Relaxed crystal structures

Sc3VN4 (P63/mmc), relaxed in r2SCAN:
{"group": "P6_3/mmc", "cell": {"a": 3.078, "c": 20.55}, "sites": [["Sc", "2a", 0, 0, 0], ["Sc", "4f", "2/3", "1/3", 0.128], ["V", "2c", "1/3", "2/3", 0.25], ["N", "4f", "1/3", "2/3", 0.064], ["N", "4e", 0, 0, 0.1909]]}

Sc7ZrNb2N10 (R-3m), relaxed in r2SCAN:
{"group": "R-3m", "cell": {"a": 3.138, "c": 78.588}, "sites": [["Zr", "3a", 0, 0, 0], ["Sc", "3b", 0, 0, 0.5], ["Sc", "6c", 0, 0, 0.3672], ["Sc", "6c", 0, 0, 0.7336], ["Sc", "6c", 0, 0, 0.8002], ["Nb", "6c", 0, 0, 0.1003], ["N", "6c", 0, 0, 0.6837], ["N", "6c", 0, 0, 0.0504], ["N", "6c", 0, 0, 0.4168], ["N", "6c", 0, 0, 0.4504], ["N", "6c", 0, 0, 0.1501]]}

Sc3NbP4 (P63/mmc), relaxed in PBEsol:
{"group": "P6_3/mmc", "cell": {"a": 3.63, "c": 24.235}, "sites": [["Sc", "2a", 0, 0, 0], ["Sc", "4f", "2/3", "1/3", 0.1276], ["Nb", "2c", "1/3", "2/3", 0.25], ["P", "4f", "1/3", "2/3", 0.0639], ["P", "4e", 0, 0, 0.191]]}

Sc3NbAs4 (P63/mmc), relaxed in PBEsol:
{"group": "P6_3/mmc", "cell": {"a": 3.74, "c": 25.137}, "sites": [["Sc", "2a", 0, 0, 0], ["Sc", "4f", "2/3", "1/3", 0.1269], ["Nb", "2c", "1/3", "2/3", 0.25], ["As", "4f", "1/3", "2/3", 0.0635], ["As", "4e", 0, 0, 0.1898]]}

ScZrP2 (P63/mmc), relaxed in r2SCAN:
{"group": "P6_3/mmc", "cell": {"a": 3.724, "c": 24.749}, "sites": [["Zr", "2a", 0, 0, 0], ["Sc", "4f", "2/3", "1/3", 0.1259], ["Zr", "2c", "1/3", "2/3", 0.25], ["P", "4f", "1/3", "2/3", 0.0625], ["P", "4e", 0, 0, 0.1864]]}

Sc7TiNb2N10 (R-3m), relaxed in r2SCAN:
{"group": "R-3m", "cell": {"a": 3.111, "c": 77.952}, "sites": [["Ti", "3a", 0, 0, 0], ["Sc", "3b", 0, 0, 0.5], ["Sc", "6c", 0, 0, 0.3656], ["Sc", "6c", 0, 0, 0.7324], ["Sc", "6c", 0, 0, 0.7998], ["Nb", "6c", 0, 0, 0.0995], ["N", "6c", 0, 0, 0.6819], ["N", "6c", 0, 0, 0.049], ["N", "6c", 0, 0, 0.4158], ["N", "6c", 0, 0, 0.4498], ["N", "6c", 0, 0, 0.1499]]}

Sc2TiNbCN3 (P63mc), relaxed in PBEsol:
{"group": "P6_3mc", "cell": {"a": 3.087, "c": 20.433}, "sites": [["Sc", "2a", 0, 0, 0], ["N", "2b", "1/3", "2/3", 0.0637], ["Ti", "2b", "2/3", "1/3", 0.1245], ["C", "2a", 0, 0, 0.1812], ["Nb", "2b", "1/3", "2/3", 0.2447], ["N", "2a", 0, 0, 0.3105], ["Sc", "2b", "2/3", "1/3", 0.3726], ["N", "2b", "1/3", "2/3", 0.4369]]}

Sc5Zr2NbP8 (R3m), relaxed in r2SCAN:
{"group": "R3m", "cell": {"a": 3.702, "c": 73.935}, "sites": [["Zr", "3a", 0, 0, 0], ["Zr", "3a", 0, 0, 0.6257], ["Nb", "3a", 0, 0, 0.3749], ["Sc", "3a", 0, 0, 0.0826], ["Sc", "3a", 0, 0, 0.7912], ["Sc", "3a", 0, 0, 0.4997], ["Sc", "3a", 0, 0, 0.2081], ["Sc", "3a", 0, 0, 0.9166], ["P", "3a", 0, 0, 0.6888], ["P", "3a", 0, 0, 0.7278], ["P", "3a", 0, 0, 0.4365], ["P", "3a", 0, 0, 0.1452], ["P", "3a", 0, 0, 0.8539], ["P", "3a", 0, 0, 0.5625], ["P", "3a", 0, 0, 0.2709], ["P", "3a", 0, 0, 0.3133]]}

Sc2TiNbCN3 (P63mc), relaxed in PBEsol:
{"group": "P6_3mc", "cell": {"a": 3.073, "c": 20.662}, "sites": [["Ti", "2a", 0, 0, 0], ["C", "2b", "1/3", "2/3", 0.0552], ["Sc", "2b", "2/3", "1/3", 0.1233], ["N", "2a", 0, 0, 0.1873], ["Nb", "2b", "1/3", "2/3", 0.2498], ["N", "2a", 0, 0, 0.3133], ["Sc", "2b", "2/3", "1/3", 0.3765], ["N", "2b", "1/3", "2/3", 0.4388]]}

Sc2Ti2PN3 (P63/mmc), relaxed in PBEsol:
{"group": "P6_3/mmc", "cell": {"a": 3.113, "c": 21.81}, "sites": [["Sc", "4f", "1/3", "2/3", 0.0585], ["Ti", "4e", 0, 0, 0.1709], ["P", "2c", "1/3", "2/3", 0.25], ["N", "2a", 0, 0, 0], ["N", "4f", "2/3", "1/3", 0.1202]]}

Sc3TaN4 (P3m1), relaxed in r2SCAN:
{"group": "P3m1", "cell": {"a": 3.107, "c": 10.618}, "sites": [["Ta", "1b", "1/3", "2/3", 0], ["N", "1a", 0, 0, 0.1225], ["Sc", "1c", "2/3", "1/3", 0.2432], ["N", "1b", "1/3", "2/3", 0.3695], ["Sc", "1a", 0, 0, 0.4885], ["N", "1c", "2/3", "1/3", 0.6176], ["Sc", "1b", "1/3", "2/3", 0.7337], ["N", "1a", 0, 0, 0.8723]]}
